Relaxed structures from a DFT study of these cases:
- N on O's site near the interface of amorphous HfO2 on amorphous InGaZn4O7
- N on O's site with added H near the interface of amorphous HfO2 on amorphous InGaZn4O7

They can include metastable forms and reference structures, such as a clean host or a free molecule. Learned potentials proposed many of the starting structures, and made any amorphous part.

A periodic cell (Ga11HHf40In11NO156Zn44, charge -2), relaxed in r2SCAN:
264
Lattice="11 0 0 0 11 0 0 0 26.5684" pbc="T T T"
O 4.367 8.591 0.133
O 10.934 7.092 0.559
O 2.924 6.453 0.665
In 1.46 2.505 0.814
O 6.755 8.942 0.901
O 9.698 9.473 0.887
Zn 0.127 10.773 1.043
Zn 7.333 7.086 1.116
O 6.166 5.531 1.31
Zn 5.897 1.762 1.403
O 1.848 9.946 1.427
O 1.266 4.458 1.462
Zn 2.845 8.343 1.465
O 5.159 10.952 1.506
In 7.971 10.483 1.587
O 10.848 1.562 1.998
Zn 4.421 5.999 1.964
Zn 3.311 0.04 2.119
Zn 10.156 7.912 2.183
O 7.795 1.421 2.309
O 2.626 1.847 2.433
O 5.389 3.232 2.52
Zn 5.522 9.113 2.505
O 8.893 4.111 2.656
Zn 6.916 4.346 2.691
Ga 9.293 2.348 2.763
O 8.417 7.237 2.769
O 4.222 7.777 2.864
Zn 1.476 5.155 3.208
O 3.458 5.389 3.587
O 0.12 6.495 3.628
O 7.037 9.928 3.554
Zn 0.99 1.833 3.68
In 3.75 3.189 3.714
O 10.267 9.16 3.888
O 3.988 10.58 3.97
In 9.04 5.703 4.108
Zn 5.794 0.216 4.363
O 1.733 3.502 4.418
O 9.979 1.877 4.489
O 2.196 8.353 4.523
Zn 8.216 8.724 4.494
O 7.085 4.884 4.599
Ga 3.604 7.008 4.62
Ga 0.418 7.943 4.744
Zn 10.171 10.938 4.686
O 1.267 0.277 5.024
O 5.074 2.055 4.976
Ga 2.75 10.025 5.143
Zn 6.395 3.36 5.483
O 8.294 7.194 5.649
O 5.072 7.385 5.665
O 10.063 4.947 5.83
Zn 1.065 4.675 5.909
O 8.861 10.382 6.012
Zn 9.596 3.052 6.102
Zn 6.529 6.146 6.087
O 2.404 6.091 6.175
O 6.024 10.815 6.35
O 0.111 7.94 6.548
Ga 1.212 1.341 6.585
Zn 4.725 1.301 6.724
O 7.798 2.422 6.674
O 5.351 4.513 6.843
Zn 5.34 8.949 6.796
O 3.312 9.44 6.836
Ga 7.689 0.51 6.905
O 0.503 2.993 6.907
O 2.898 1.067 7.239
In 9.476 6.567 7.308
Zn 10.181 9.586 7.273
Zn 3.714 5.308 7.451
Zn 2.018 7.682 7.524
O 0.084 0.304 7.614
O 7.617 5.563 7.926
O 5.283 2.062 8.4
In 6.589 3.713 8.423
O 6.28 8.334 8.399
Ga 2.75 10.454 8.414
O 9.33 8.433 8.632
O 7.787 0.327 8.708
O 10.729 5.585 8.668
O 3.502 6.886 8.716
Zn 0.587 3.834 8.76
O 1.492 9.125 8.797
O 2.582 4.148 8.896
Zn 3.387 2.408 9.222
Ga 0.293 0.924 9.363
In 6.787 6.522 9.608
Zn 4.576 8.333 9.637
O 4.262 10.269 9.572
O 2.115 0.817 9.656
O 10.452 2.501 9.673
Zn 5.767 0.751 9.775
In 7.671 9.436 9.777
O 5.361 4.97 10.031
In 10.846 8.903 10.13
Zn 8.502 1.524 10.266
O 7.421 3.211 10.392
In 3.29 5.594 10.399
O 10.226 10.866 10.354
Ga 10.402 5.852 10.46
O 8.491 6.161 10.816
O 4.413 1.963 10.89
O 0.63 7.184 10.899
O 6.282 8.107 10.936
O 7.076 0.097 11.085
H 1.686 2.471 11.19
Zn 5.645 3.427 11.369
O 8.993 8.898 11.434
In 3.389 0.122 11.464
O 3.77 7.452 11.487
Zn 8.632 4.28 11.634
N 10.581 4.542 11.742
Zn 10.992 2.667 11.772
Zn 2.031 8.117 11.982
O 1.69 10.005 11.978
O 9.187 1.655 12.239
O 2.561 4.852 12.207
Zn 9.404 10.679 12.161
Zn 8.235 7.409 12.419
Zn 2.579 2.729 12.519
Ga 5.174 8.127 12.539
O 4.792 9.945 12.598
Zn 6.49 10.878 12.905
Zn 0.668 5.515 12.999
O 5.204 4.03 13.186
O 3.688 1.149 13.4
O 6.447 7.068 13.42
O 0.821 1.814 13.493
O 8.226 4.159 13.6
O 1.416 7.301 13.628
Zn 1.004 10.897 13.606
O 6.588 1.667 13.784
Ga 8.337 2.312 13.772
Zn 3.59 5.089 13.811
O 10.185 10.028 13.836
O 9.409 6.785 13.884
Zn 6.54 5.134 13.978
Zn 10.695 8.166 14.213
O 7.178 9.62 14.278
O 2.94 3.296 14.481
Zn 4.047 10.417 14.547
Hf 4.848 2.322 14.649
O 4.445 8.357 14.623
O 0.032 4.496 14.788
O 2.096 10.077 15.052
O 9.253 1.539 15.164
Hf 1.104 2.878 15.191
Hf 9.284 5.365 15.326
Hf 2.503 7.893 15.324
O 3.105 5.968 15.449
Hf 8.761 10.377 15.363
Hf 6.52 7.922 15.475
O 7.25 5.971 15.64
O 4.794 0.76 15.981
O 5.164 3.878 15.994
O 0.577 7.875 16.031
O 8.442 8.418 16.152
O 8.262 3.845 16.273
O 0.701 1.385 16.419
O 7.585 0.446 16.63
O 10.307 10.045 16.577
O 2.016 3.547 16.962
O 5.298 6.539 17.02
O 5.825 9.122 16.964
Hf 1.318 10.44 17.023
Hf 3.519 4.861 17.128
Hf 8.825 2.104 17.186
O 9.773 6.08 17.168
O 2.853 8.78 17.163
Hf 6.641 4.709 17.372
Hf 10.112 8.078 17.421
Hf 5.842 0.097 17.664
O 10.288 3.53 18.081
Hf 4.442 7.956 18.162
O 2.129 0.668 18.342
O 7.255 2.786 18.277
O 10.069 1.009 18.413
Hf 0.976 2.298 18.443
O 4.914 4.252 18.518
O 3.004 6.282 18.473
O 0.406 9.346 18.602
O 7.656 5.812 18.774
O 4.689 9.894 18.937
O 8.788 8.625 18.95
O 7.374 0.178 19.1
O 5.076 1.499 19.22
Hf 9.567 5.123 19.188
O 2.255 3.758 19.424
O 0.277 6.808 19.366
Hf 9.262 10.597 19.616
O 5.586 7.43 19.826
Hf 4.155 3.213 20.092
Hf 1.798 5.628 20.184
Hf 7.154 1.966 20.295
O 8.617 3.599 20.349
Hf 7.629 7.652 20.288
Hf 1.014 8.727 20.396
O 0.566 1.952 20.5
O 2.364 10.25 20.646
Hf 4.312 10.943 20.558
O 10.885 4.66 20.774
O 2.644 7.542 20.817
O 8.893 1.089 20.905
O 8.93 6.368 20.965
O 10.816 10.29 21.047
O 5.874 3.389 21.126
O 3.314 1.639 21.198
O 3.596 5.023 21.26
O 8.291 9.48 21.318
O 6.098 0.512 21.463
Hf 9.975 2.709 21.547
Hf 4.661 7.298 21.676
Hf 1.538 0.717 21.82
O 4.696 9.393 21.864
O 10.92 7.913 22.069
O 6.679 7.928 22.164
O 1.369 5.84 22.369
Hf 10.168 5.861 22.503
O 7.837 2.512 22.707
O 5.748 5.84 22.676
Hf 6.571 9.995 22.69
O 1.7 3.161 22.909
Hf 9.883 9.823 22.878
O 10.799 1.106 22.952
Hf 6.513 4.017 22.997
O 1.494 9.681 23.039
O 10.276 3.885 23.211
Hf 2.915 4.586 23.172
O 3.589 7.28 23.401
Hf 1.554 7.657 23.427
O 8.264 5.439 23.479
O 4.601 3.421 23.63
O 8.259 10.833 23.574
O 2.34 0.923 23.781
O 8.838 8.203 23.779
Hf 7.083 7.041 24.101
O 5.702 0.561 24.249
Hf 0.496 2.429 24.473
O 10.964 6.697 24.492
O 6.058 8.863 24.505
Hf 7.739 1.463 24.65
Hf 4.035 1.817 24.843
O 10.702 9.692 24.807
Zn 9.108 4.097 24.914
O 2.456 5.632 24.864
O 7.148 3.534 25.005
Hf 1.79 10.385 25.018
O 9.518 2.058 25.132
O 5.577 6.082 25.272
O 2.106 8.364 25.27
O 2.367 2.897 25.53
Hf 3.89 7.127 25.487
O 10.963 4.081 25.736
Hf 9.833 8.064 25.652
O 3.632 10.979 25.768
O 8.168 6.975 25.917
O 0.799 0.871 26.05
Hf 5.543 10.151 26.06
O 7.26 0.37 26.329
Zn 5.871 4.358 26.287
O 5.048 2.568 26.375
Hf 1.068 5.628 26.393

A periodic cell (Ga11HHf40In11NO156Zn44), relaxed in r2SCAN:
264
Lattice="11 0 0 0 11 0 0 0 26.5684" pbc="T T T"
O 4.378 8.616 0.148
O 10.939 7.109 0.548
O 2.945 6.474 0.674
In 1.472 2.501 0.853
O 6.774 8.968 0.91
O 9.719 9.493 0.863
Zn 7.346 7.111 1.12
Zn 0.165 10.773 1.065
O 6.187 5.547 1.315
Zn 5.922 1.789 1.411
O 1.284 4.465 1.484
Zn 2.866 8.363 1.475
O 1.865 9.959 1.518
O 5.176 10.98 1.516
In 7.996 10.51 1.578
O 10.873 1.562 2.029
Zn 4.442 6.022 1.965
Zn 3.338 0.06 2.153
Zn 10.183 7.932 2.174
O 7.819 1.439 2.314
O 2.646 1.861 2.474
Zn 5.548 9.152 2.515
O 5.43 3.233 2.57
O 8.926 4.127 2.665
Zn 6.95 4.366 2.691
Ga 9.318 2.361 2.774
O 8.443 7.261 2.78
O 4.262 7.799 2.879
Zn 1.505 5.181 3.219
O 3.485 5.417 3.607
O 0.148 6.523 3.633
O 7.074 9.957 3.572
Zn 1.01 1.851 3.717
In 3.769 3.212 3.73
O 10.288 9.188 3.896
O 4.042 10.585 3.994
In 9.078 5.715 4.111
Zn 5.836 0.261 4.372
O 1.756 3.53 4.439
Zn 8.239 8.697 4.448
O 9.992 1.889 4.511
O 7.126 4.891 4.612
Ga 3.655 7.046 4.608
O 2.23 8.367 4.562
Ga 0.442 7.972 4.744
Zn 10.176 10.952 4.708
O 5.068 2.072 5.03
O 1.318 0.309 5.082
Ga 2.787 10.043 5.152
Zn 6.411 3.372 5.471
O 8.321 7.208 5.666
O 5.098 7.389 5.707
O 10.092 4.971 5.843
Zn 1.084 4.7 5.911
Zn 9.609 3.081 6.101
Zn 6.58 6.154 6.094
O 8.933 10.412 6.094
O 2.427 6.111 6.225
O 6.068 10.861 6.372
Ga 1.234 1.365 6.631
O 0.14 7.951 6.552
O 7.818 2.443 6.726
Zn 5.434 8.999 6.723
Zn 4.732 1.308 6.769
Ga 7.739 0.527 6.943
O 0.507 3.007 6.912
O 5.42 4.517 6.87
O 3.37 9.518 6.858
In 9.525 6.588 7.32
Zn 10.249 9.583 7.336
O 2.904 1.153 7.398
Zn 3.759 5.293 7.401
Zn 2.031 7.681 7.521
O 0.156 0.306 7.69
O 7.694 5.54 7.964
O 6.438 8.368 8.341
In 6.661 3.667 8.419
Ga 2.726 10.479 8.435
O 5.301 2.042 8.484
Zn 0.681 3.87 8.717
O 10.775 5.589 8.685
O 9.453 8.421 8.72
O 7.775 0.317 8.755
O 2.671 4.153 8.828
O 3.569 6.928 8.762
O 1.52 9.119 8.795
Zn 3.383 2.376 9.213
Ga 0.286 0.917 9.432
Zn 4.715 8.378 9.387
In 6.864 6.465 9.63
O 4.25 10.258 9.567
Zn 5.745 0.634 9.716
O 2.094 0.791 9.836
O 10.672 2.57 9.771
In 7.766 9.391 9.76
O 5.446 4.894 10.017
In 3.438 5.547 10.331
In 10.996 8.948 10.265
Zn 8.328 1.389 10.409
O 7.461 3.162 10.427
O 10.162 10.868 10.391
Ga 10.451 5.862 10.465
O 6.013 7.932 10.848
O 8.55 6.13 10.884
O 4.227 2.006 11.004
O 0.677 7.154 10.951
O 6.943 10.983 11.1
Zn 5.672 3.355 11.374
O 8.944 8.857 11.482
In 3.35 10.896 11.494
Zn 8.667 4.263 11.649
H 1.431 4.451 11.706
Zn 10.773 2.612 11.774
O 2.441 4.387 11.819
N 10.717 4.545 11.762
O 1.617 9.752 11.931
O 3.697 6.763 12.154
Zn 2.048 7.885 12.187
Zn 9.402 10.608 12.228
O 9.092 1.57 12.307
Zn 2.833 2.48 12.393
Zn 8.318 7.369 12.526
Ga 5.155 7.889 12.563
O 4.717 9.684 12.577
Zn 6.37 10.77 12.936
O 1.04 1.768 12.961
O 5.133 4.012 13.149
Zn 0.157 5.604 13.297
O 3.733 0.903 13.443
O 6.563 7.024 13.418
O 8.188 4.108 13.562
Zn 3.461 5.108 13.582
Zn 1.043 10.841 13.668
O 6.528 1.618 13.79
O 1.326 7.118 13.806
Ga 8.266 2.275 13.857
Zn 6.495 5.084 13.937
O 10.183 9.987 13.879
O 9.522 6.678 13.964
O 2.927 3.216 14.32
O 7.13 9.59 14.299
Zn 10.718 8.186 14.409
Zn 4.059 10.232 14.603
Hf 4.796 2.237 14.683
O 4.488 8.185 14.727
O 10.848 4.243 14.807
O 2.151 9.708 14.89
Hf 1.11 2.685 14.96
O 9.278 1.524 15.203
O 3.059 5.736 15.416
Hf 2.547 7.698 15.446
Hf 8.71 10.336 15.373
Hf 9.205 5.249 15.457
Hf 6.474 7.846 15.54
O 0.971 0.865 15.607
O 7.202 5.885 15.63
O 4.732 0.681 16.014
O 5.051 3.75 16.047
O 8.441 8.345 16.125
O 0.621 7.905 16.2
O 8.124 3.744 16.261
O 7.492 0.456 16.547
O 10.237 9.989 16.6
O 1.83 3.287 16.787
Hf 1.291 10.289 16.879
O 5.322 6.563 17.028
O 5.836 9.097 17.019
Hf 3.345 4.631 17.116
O 9.757 6.039 17.207
O 2.872 8.784 17.2
Hf 8.682 2.048 17.251
Hf 6.539 4.709 17.405
Hf 10.066 8.053 17.496
Hf 5.806 0.068 17.674
O 1.922 0.703 18.094
O 10.204 3.511 18.079
Hf 4.427 7.918 18.212
O 10.127 1.021 18.291
O 2.924 6.231 18.305
O 7.202 2.864 18.361
Hf 0.875 2.311 18.509
O 4.834 4.263 18.509
O 0.281 9.421 18.662
O 7.617 5.793 18.769
O 8.702 8.673 18.926
O 7.473 0.302 19.005
O 4.704 9.874 18.983
O 5.048 1.483 19.214
O 2.273 3.802 19.211
Hf 9.5 5.092 19.217
O 0.28 6.888 19.356
Hf 9.335 10.606 19.583
O 5.602 7.418 19.844
Hf 4.143 3.222 20.099
Hf 1.812 5.676 20.088
Hf 7.17 1.981 20.338
Hf 7.621 7.692 20.312
O 8.607 3.633 20.408
Hf 1.034 8.759 20.382
O 0.601 1.992 20.515
O 2.74 7.571 20.608
O 2.361 10.308 20.562
Hf 4.318 10.963 20.568
O 10.912 4.674 20.739
O 8.957 1.122 20.856
O 8.952 6.407 20.939
O 5.855 3.409 21.116
O 10.848 10.339 21.068
O 3.297 1.663 21.198
O 3.537 4.993 21.192
O 8.316 9.515 21.295
O 6.128 0.51 21.438
Hf 9.992 2.735 21.579
Hf 4.655 7.377 21.682
Hf 1.55 0.706 21.845
O 4.672 9.44 21.909
O 10.922 7.988 22.076
O 6.676 7.982 22.174
O 1.376 5.945 22.316
Hf 10.191 5.896 22.478
O 5.709 5.877 22.647
O 7.814 2.522 22.675
Hf 6.556 10.037 22.734
Hf 9.849 9.861 22.856
O 10.812 1.155 22.951
O 1.706 3.264 22.968
Hf 6.512 4.065 22.977
O 1.63 9.718 23.009
O 10.271 3.94 23.209
Hf 2.931 4.686 23.15
O 8.246 5.486 23.437
O 3.534 7.27 23.371
Hf 1.506 7.712 23.475
O 4.597 3.479 23.635
O 8.252 10.883 23.57
O 2.336 0.996 23.788
O 8.803 8.264 23.792
Hf 7.08 7.069 24.107
O 5.701 0.584 24.238
Hf 0.519 2.467 24.496
O 10.929 6.713 24.478
O 6.024 8.881 24.516
Hf 7.735 1.511 24.659
O 10.764 9.66 24.731
Hf 4.041 1.882 24.857
Zn 9.117 4.145 24.908
O 2.435 5.672 24.876
O 7.163 3.582 24.977
Hf 1.824 10.429 25.005
O 9.523 2.093 25.111
O 5.57 6.109 25.262
O 2.126 8.41 25.295
Hf 3.885 7.163 25.486
O 2.378 2.909 25.592
Hf 9.829 8.09 25.647
O 10.963 4.105 25.746
O 3.642 0.024 25.774
O 8.171 6.984 25.913
O 0.799 0.872 26.055
Hf 5.543 10.181 26.073
O 7.267 0.398 26.325
Zn 5.893 4.399 26.277
O 5.094 2.601 26.376
Hf 1.078 5.63 26.421

A periodic cell (Ga11HHf40In11NO156Zn44, charge +1, net moment 1 μB), relaxed in r2SCAN:
264
Lattice="11 0 0 0 11 0 0 0 26.5684" pbc="T T T"
O 4.386 8.612 0.15
O 10.948 7.106 0.55
O 2.952 6.468 0.669
In 1.477 2.496 0.858
O 6.783 8.965 0.909
O 9.722 9.489 0.866
Zn 7.347 7.105 1.116
Zn 0.166 10.77 1.063
O 6.188 5.543 1.316
Zn 5.921 1.785 1.417
O 1.291 4.461 1.483
Zn 2.861 8.358 1.458
O 1.865 9.954 1.517
O 5.178 10.974 1.526
In 8 10.508 1.579
O 10.875 1.555 2.035
Zn 4.44 6.013 1.962
Zn 3.337 0.05 2.159
Zn 10.183 7.927 2.172
O 7.817 1.433 2.323
O 2.643 1.851 2.482
Zn 5.551 9.142 2.503
O 5.431 3.227 2.581
O 8.93 4.119 2.66
Zn 6.954 4.357 2.68
Ga 9.319 2.354 2.774
O 8.443 7.251 2.782
O 4.258 7.799 2.873
Zn 1.501 5.175 3.217
O 3.479 5.415 3.61
O 0.142 6.512 3.645
O 7.069 9.947 3.576
Zn 1.006 1.836 3.724
In 3.762 3.207 3.729
O 10.274 9.179 3.901
O 4.024 10.585 4.011
In 9.083 5.7 4.105
Zn 5.825 0.246 4.368
O 1.749 3.521 4.444
Zn 8.228 8.666 4.424
O 9.984 1.883 4.519
O 7.133 4.875 4.606
Ga 3.65 7.055 4.586
O 2.217 8.361 4.571
Zn 10.154 10.943 4.712
Ga 0.428 7.968 4.751
O 5.059 2.063 5.034
O 1.294 0.298 5.108
Ga 2.768 10.038 5.161
Zn 6.404 3.359 5.451
O 8.304 7.194 5.67
O 5.077 7.38 5.71
Zn 1.076 4.693 5.898
O 10.085 4.966 5.856
Zn 9.597 3.074 6.1
Zn 6.57 6.148 6.058
O 8.942 10.411 6.125
O 2.404 6.102 6.241
O 6.053 10.847 6.378
O 0.125 7.952 6.562
Ga 1.212 1.358 6.651
O 7.807 2.429 6.736
Zn 5.421 8.989 6.715
Zn 4.71 1.294 6.763
Ga 7.725 0.511 6.945
O 0.494 3.006 6.933
O 5.432 4.529 6.862
O 3.341 9.5 6.872
In 9.52 6.582 7.313
O 2.887 1.142 7.412
Zn 3.767 5.301 7.377
Zn 10.25 9.586 7.369
Zn 2.033 7.685 7.508
O 0.136 0.33 7.747
O 7.723 5.508 7.998
O 6.427 8.344 8.337
In 6.66 3.643 8.392
Ga 2.705 10.467 8.446
O 5.286 2.031 8.481
Zn 0.73 3.915 8.692
O 10.749 5.585 8.729
O 7.736 0.282 8.761
O 2.703 4.157 8.831
O 3.575 6.927 8.763
O 9.455 8.403 8.753
O 1.503 9.099 8.815
Zn 3.378 2.36 9.21
Zn 4.707 8.376 9.391
Ga 0.295 0.959 9.479
In 6.832 6.459 9.601
O 4.24 10.245 9.567
Zn 5.745 0.59 9.668
In 7.749 9.357 9.768
O 2.097 0.767 9.855
O 10.811 2.656 9.877
O 5.461 4.869 10.023
In 3.474 5.544 10.322
In -0.001 8.973 10.297
Zn 8.273 1.31 10.444
O 7.431 3.093 10.402
O 10.142 10.914 10.418
Ga 10.345 5.923 10.465
O 8.495 6.097 10.925
O 6.016 7.919 10.85
O 4.194 2.006 11.016
O 0.585 7.144 11.044
O 6.905 10.947 11.105
Zn 5.637 3.319 11.367
O 8.944 8.848 11.484
In 3.357 10.883 11.497
Zn 8.501 4.219 11.6
H 1.479 4.491 11.72
Zn 10.687 2.571 11.845
O 2.446 4.383 11.816
N 10.576 4.543 11.801
O 1.605 9.74 11.927
O 3.698 6.75 12.144
Zn 2.057 7.883 12.196
O 9.048 1.551 12.333
Zn 9.395 10.588 12.255
Zn 2.814 2.454 12.4
Zn 8.303 7.393 12.56
Ga 5.156 7.876 12.573
O 4.711 9.667 12.584
O 1.016 1.784 12.965
Zn 6.364 10.753 12.954
O 5.135 4.006 13.144
Zn 0.206 5.616 13.318
O 6.564 7.006 13.423
O 3.706 0.878 13.451
O 8.194 4.088 13.522
Zn 3.49 5.101 13.609
Zn 1.054 10.83 13.691
O 6.516 1.609 13.801
O 1.363 7.096 13.812
Ga 8.251 2.263 13.908
Zn 6.498 5.067 13.942
O 9.56 6.645 13.927
O 10.199 9.963 13.882
O 2.919 3.206 14.308
O 7.161 9.567 14.285
Zn 10.745 8.17 14.431
Zn 4.055 10.21 14.611
Hf 4.782 2.219 14.694
O 4.503 8.165 14.726
O 10.857 4.24 14.762
O 2.154 9.666 14.89
Hf 1.111 2.675 14.977
O 9.311 1.507 15.209
O 3.073 5.714 15.425
Hf 8.731 10.305 15.385
Hf 9.215 5.236 15.469
Hf 2.569 7.676 15.48
O 1.006 0.837 15.586
O 7.222 5.863 15.619
Hf 6.486 7.83 15.55
O 4.729 0.663 16.015
O 5.049 3.733 16.042
O 8.469 8.31 16.114
O 8.139 3.707 16.223
O 0.64 7.85 16.207
O 7.499 0.442 16.523
O 10.271 9.952 16.593
O 1.824 3.281 16.784
Hf 1.319 10.284 16.895
O 5.345 6.566 17.022
O 5.858 9.094 17.017
Hf 3.346 4.619 17.137
O 9.772 6.015 17.206
O 2.894 8.793 17.209
Hf 8.689 2.022 17.265
Hf 6.55 4.691 17.404
Hf 10.102 8.029 17.52
Hf 5.82 0.067 17.673
O 1.942 0.714 18.09
O 10.203 3.493 18.073
Hf 4.452 7.914 18.221
O 10.154 1.001 18.278
O 2.938 6.24 18.29
O 7.217 2.877 18.355
Hf 0.88 2.309 18.52
O 4.848 4.262 18.507
O 0.307 9.419 18.667
O 7.627 5.777 18.75
O 8.715 8.676 18.917
O 7.508 0.333 18.975
O 4.732 9.872 18.984
O 5.067 1.483 19.209
O 2.288 3.812 19.192
Hf 9.5 5.077 19.222
O 0.288 6.893 19.339
Hf 9.354 10.601 19.589
O 5.622 7.416 19.846
Hf 4.155 3.222 20.105
Hf 1.817 5.678 20.09
Hf 7.184 1.984 20.344
Hf 7.638 7.706 20.321
O 8.618 3.63 20.41
Hf 1.056 8.764 20.393
O 0.614 1.994 20.518
O 2.757 7.569 20.6
O 2.377 10.313 20.561
Hf 4.333 10.966 20.567
O 10.925 4.674 20.732
O 8.972 1.122 20.852
O 8.961 6.406 20.93
O 5.866 3.413 21.113
O 10.863 10.342 21.071
O 3.312 1.666 21.195
O 3.538 4.983 21.189
O 8.332 9.517 21.287
O 6.147 0.507 21.43
Hf 10.005 2.733 21.588
Hf 4.668 7.383 21.686
Hf 1.565 0.707 21.853
O 4.682 9.446 21.909
O 10.933 7.987 22.075
O 6.688 7.991 22.178
O 1.386 5.945 22.31
Hf 10.195 5.899 22.481
O 5.719 5.88 22.643
O 7.821 2.521 22.669
Hf 6.561 10.043 22.745
Hf 9.863 9.863 22.862
O 10.822 1.155 22.952
O 1.71 3.256 22.966
Hf 6.521 4.068 22.979
O 1.638 9.716 23.008
Hf 2.934 4.679 23.149
O 10.278 3.945 23.209
O 8.254 5.489 23.432
O 3.543 7.275 23.369
Hf 1.514 7.708 23.48
O 4.604 3.479 23.635
O 8.263 10.885 23.568
O 2.349 0.993 23.79
O 8.813 8.267 23.792
Hf 7.09 7.071 24.109
O 5.71 0.58 24.233
Hf 0.526 2.466 24.503
O 10.934 6.711 24.476
O 6.028 8.879 24.519
Hf 7.742 1.511 24.662
O 10.775 9.66 24.734
Hf 4.049 1.883 24.861
Zn 9.125 4.146 24.911
O 2.438 5.676 24.867
O 7.173 3.582 24.974
Hf 1.834 10.427 25.009
O 9.53 2.091 25.11
O 5.58 6.106 25.26
O 2.135 8.409 25.298
Hf 3.897 7.161 25.483
O 2.386 2.91 25.595
Hf 9.837 8.089 25.649
O 10.969 4.102 25.746
O 3.651 0.025 25.779
O 8.18 6.982 25.913
O 0.807 0.872 26.057
Hf 5.548 10.179 26.076
O 7.271 0.398 26.327
Zn 5.9 4.397 26.273
O 5.106 2.597 26.378
Hf 1.085 5.627 26.42
